Relaxed surfaces of TiTaC2 (R-3m)

Miller indices refer to the conventional cell with roughly a = 3.1 Å, c = 15.2 Å. A slab's termination, or an adsorbate's site, needn't be the most stable one. Unless it was free, the lattice is the bulk crystal's, which may come from another functional.

A (10-14) slab (14 C, 7 Ta and 7 Ti atoms), relaxed in r2SCAN:
28
Lattice="3.1142 0 0 0 6.2156 0 0 0 28.1169" pbc="T T F"
C 0 3.111 7.422
C 0 6.21 7.424
Ta 1.557 1.54 7.566
Ti 1.557 4.67 7.563
C 1.557 1.54 9.632
C 1.557 4.683 9.631
Ta 0 3.125 9.683
Ti 0 6.206 9.69
Ti 1.557 1.562 11.839
Ta 1.557 4.668 11.845
C 0 0.023 11.857
C 0 3.099 11.877
C 1.557 1.578 14.049
Ta 0 0.013 14.058
Ti 0 3.121 14.058
C 1.557 4.663 14.068
C 0 3.143 16.24
C 0 0.003 16.26
Ta 1.557 1.574 16.271
Ti 1.557 4.679 16.278
Ti 0 0.035 18.427
Ta 0 3.117 18.434
C 1.557 1.558 18.485
C 1.557 4.701 18.485
Ti 1.557 1.571 20.554
Ta 1.557 4.701 20.551
C 0 0.031 20.693
C 0 3.13 20.695
